Relaxed point defects in ThBa2Cu2S5 (C2/m)

Each is one defect in a periodic cell, named by the atoms that it adds and removes. Nearby atoms may have rearranged, and its site needn't be the most stable one. Unless it was free, the lattice is the bulk crystal's, which may come from another functional.

One S vacancy (Ba12Cu12S29Th6), relaxed in r2SCAN:
59
Lattice="2.7147 6.1917 8.5392 -2.7147 6.1917 -8.5392 -13.6586 12.3833 -0.0876" pbc="T T T"
Th -2.716 6.195 -8.433
S -11.354 14.46 -8.097
S -4.549 8.256 -7.681
Cu -10.074 14.467 -6.103
Ba -6.475 10.425 -5.981
S -8.872 12.425 -5.997
Ba -13.197 16.49 -5.981
S -1.998 6.09 -5.797
Cu -3.983 8.609 -5.283
S -11.601 14.415 -4.336
S -11.601 18.564 -4.336
Cu -5.56 8.609 -3.302
S -7.385 10.31 -2.846
Ba -3.11 6.221 -2.71
Ba -9.954 12.355 -2.731
S -7.554 14.43 -2.726
S -14.35 16.505 -2.676
Ba -10.004 16.49 -2.691
S -14.327 20.654 -2.743
Ba -3.068 10.425 -2.604
Cu -6.318 12.414 -2.603
Cu -13.127 14.467 -2.569
Cu -13.129 18.557 -2.596
S -4.993 8.256 -0.904
S -4.983 12.417 -0.633
S -11.847 14.46 -0.575
S -11.837 18.539 -0.624
Th -6.787 10.31 -0.143
Th -6.851 14.448 -0.058
Th -13.635 20.639 -0.075
Th -0.041 4.118 0.098
S -8.65 12.347 0.491
S -8.667 16.534 0.51
S -1.845 6.225 0.588
S -1.827 10.306 0.604
S -6.136 10.313 2.544
Cu -7.358 12.366 2.463
Cu -7.364 16.544 2.462
Cu -0.51 6.222 2.558
Ba -3.663 8.288 2.603
Cu -0.483 10.269 2.564
Ba -10.564 14.428 2.626
S -6.159 14.462 2.61
Ba -10.533 18.546 2.598
S 0.726 8.238 2.68
Ba -3.718 12.413 2.664
S 0.558 4.119 2.801
S -2.056 6.25 4.247
S -2.056 10.344 4.247
S -8.886 16.497 4.203
S -4.83 12.281 5.752
Ba -7.208 14.428 5.781
Ba -0.45 8.288 5.891
Cu -3.63 10.269 5.93
Cu -10.407 16.544 5.944
S -11.615 18.617 5.864
S -2.286 10.306 7.89
S -9.105 16.534 7.897
Th -4.111 12.387 8.387
